Relaxed structures: Fm-3m VN(100) on P-3m1 ZrTe2(0001)

5 cells of VN(100) on 3 of ZrTe2(0001), with [001] along [11-20]; the film is strained by +1.1% and −2.7% in the plane and +0.7% along its normal. The learned potential PET-MAD placed the film on the substrate, for up to three pairs of terminations. DFT then relaxed up to 6 Å on each side of the interface, with the rest of the substrate held and the rest of the film rigid, and the same atoms of each slab alone.

The interface (30 N, 12 Te, 30 V and 6 Zr atoms), relaxed in r2SCAN+rVV10:
78
Lattice="3.9885 0 0 -1.9943 10.3625 0 0 0 38.4" pbc="T T F"
Te 1.988 1.147 7.364
Te -0.006 4.601 7.364
Te 1.988 8.055 7.364
Zr 1.981 3.439 9.133
Zr -0.013 6.893 9.133
Zr 1.981 10.347 9.133
Te -0.012 2.299 10.895
Te 1.982 5.753 10.895
Te -0.012 9.207 10.895
Te 1.983 1.137 14.03
Te -0.009 4.617 14.082
Te 1.984 8.006 14.118
Zr 3.974 0.004 15.79
Zr 1.978 3.434 15.784
Zr -0.018 6.904 15.902
Te -0.011 2.322 17.607
Te -0.017 9.271 17.572
Te 1.979 5.658 17.659
N -0.005 0.579 20.426
N 1.986 2.704 20.492
N -0.006 4.782 20.503
N 1.988 6.988 20.546
V -0.008 2.513 20.577
V 1.987 4.99 20.644
N -0.003 8.909 20.613
V 1.99 0.587 20.752
V -0.006 6.836 20.79
V 1.988 9.004 20.768
V 1.987 2.611 22.449
V -0.008 0.693 22.529
V -0.004 4.865 22.5
N -0.008 2.744 22.622
N 1.989 4.684 22.646
V 1.988 6.694 22.587
V -0.005 9.095 22.63
N 1.986 0.669 22.731
N -0.006 6.934 22.718
N 1.99 8.907 22.689
N -0.008 0.641 24.697
N 1.99 2.738 24.684
N -0.002 4.834 24.69
N 1.986 6.815 24.706
N 0 9.016 24.718
V 1.998 4.733 24.814
V -0.005 7.025 24.845
V 1.998 8.91 24.831
V 1.986 0.803 24.875
V -0.009 2.826 24.851
V -0.007 0.5 26.784
N 1.987 0.5 26.784
N -0.007 2.572 26.784
V 1.987 2.572 26.784
V -0.007 4.645 26.784
N 1.987 4.645 26.784
N -0.007 6.717 26.784
V 1.987 6.717 26.784
V -0.007 8.79 26.784
N 1.987 8.79 26.784
N -0.005 0.499 28.822
N 1.989 2.571 28.822
N -0.005 4.644 28.822
N 1.989 6.716 28.822
N -0.005 8.789 28.822
V 1.988 0.498 28.947
V -0.006 2.571 28.947
V 1.988 4.643 28.947
V -0.006 6.716 28.947
V 1.988 8.788 28.947
V -0.008 0.497 30.749
V 1.986 2.57 30.749
V -0.008 4.642 30.749
V 1.986 6.715 30.749
V -0.008 8.787 30.749
N 1.989 0.5 31.007
N -0.005 2.573 31.007
N 1.989 4.646 31.007
N -0.005 6.718 31.007
N 1.989 8.79 31.007

The strained slab of Fm-3m VN(100) alone (30 N and 30 V atoms), relaxed in r2SCAN+rVV10:
60
Lattice="3.9885 0 0 -1.9943 10.3625 0 0 0 24" pbc="T T F"
N 1.986 2.637 6.733
N -0.011 8.94 6.651
N -0.01 0.651 6.774
N -0.01 4.836 6.77
N 1.985 6.845 6.811
V 1.985 0.54 6.991
V -0.009 2.812 7.028
V 1.985 4.65 7.038
V -0.01 6.985 7.015
V 1.984 8.959 7.054
V -0.01 0.471 8.827
V 1.984 2.791 8.832
V -0.013 8.866 8.823
N 1.984 0.63 8.919
N -0.011 2.582 8.937
V -0.012 4.628 8.857
N -0.009 6.78 8.935
V 1.986 6.969 8.855
N 1.984 4.838 8.973
N 1.982 8.899 9.024
N -0.014 0.654 10.939
N 1.987 2.75 10.949
N -0.012 4.744 10.969
N 1.989 6.916 10.965
N -0.013 8.911 10.964
V 1.976 0.742 11.123
V 0 2.685 11.081
V 1.987 4.925 11.118
V 0.001 6.83 11.095
V 1.987 9.067 11.15
V -0.014 0.426 13.043
N 1.98 0.426 13.043
N -0.014 2.498 13.043
V 1.98 2.498 13.043
V -0.014 4.571 13.043
N 1.98 4.571 13.043
N -0.014 6.643 13.043
V 1.98 6.643 13.043
V -0.014 8.716 13.043
N 1.98 8.716 13.043
N -0.012 0.425 15.081
N 1.983 2.497 15.081
N -0.012 4.57 15.081
N 1.983 6.642 15.081
N -0.012 8.715 15.081
V 1.981 0.424 15.206
V -0.013 2.497 15.206
V 1.981 4.569 15.206
V -0.013 6.642 15.206
V 1.981 8.714 15.206
V -0.015 0.423 17.009
V 1.979 2.496 17.009
V -0.015 4.568 17.009
V 1.979 6.641 17.009
V -0.015 8.713 17.009
N 1.983 0.426 17.266
N -0.012 2.499 17.266
N 1.983 4.571 17.266
N -0.012 6.644 17.266
N 1.983 8.716 17.266
